Relaxed surfaces of Na2MnCr2O6 (Cmcm)

Miller indices refer to the conventional cell with roughly a = 8.7 Å, b = 5.0 Å, c = 11.0 Å. A slab's termination, or an adsorbate's site, needn't be the most stable one. Unless it was free, the lattice is the bulk crystal's, which may come from another functional.

A (001) slab (4 Cr, 2 Mn, 4 Na and 12 O atoms), relaxed in r2SCAN+U:
22
Lattice="5.0336 0 0 -2.4921 4.3734 0 0 0 25.7514" pbc="T T F"
Na -0.762 4.363 7.688
O 0.819 1.397 9.114
O -1.681 2.968 9.12
O 0.912 4.364 9.123
Mn 5.03 0.001 10.14
Cr 2.525 1.466 10.143
Cr 0.029 2.895 10.144
O 4.217 1.411 11.17
O 1.734 2.983 11.175
O -0.856 4.352 11.161
Na 3.348 0.008 12.875
Na -1.65 2.912 12.876
O 4.21 1.413 14.592
O 1.728 2.987 14.577
O -0.861 4.354 14.58
Cr 2.498 1.458 15.607
Cr 0.024 2.918 15.609
Mn -2.488 4.371 15.611
O 3.412 0.002 16.63
O 0.802 1.406 16.64
O 3.346 2.956 16.628
Na 4.161 1.495 18.063

A (001) slab (4 Cr, 2 Mn, 4 Na and 12 O atoms, net moment 1.3 μB), relaxed in r2SCAN+U with the first 8 atoms held:
22
Lattice="5.0336 0 0 -2.4921 4.3734 0 0 0 24.0509" pbc="T T F"
Mn 0.001 0 10.143
Cr 2.512 1.465 10.143
Cr 0.029 2.908 10.143
O 4.214 1.414 11.165
O 1.732 2.987 11.175
O -0.858 4.355 11.166
Na 3.348 0.01 12.876
Na -1.65 2.913 12.876
Na -0.814 4.356 7.55
Na 4.183 1.451 7.551
O 3.358 0.002 9.065
O 0.808 1.398 9.079
O -1.653 2.924 9.068
O -0.813 1.459 14.534
O 1.701 2.989 14.534
O -0.823 4.335 14.538
Mn -0.003 0.016 15.562
Cr 2.524 1.474 15.568
Cr 0.02 2.927 15.679
O 0.785 1.462 16.492
O -1.65 2.99 16.506
O 0.906 4.346 16.508
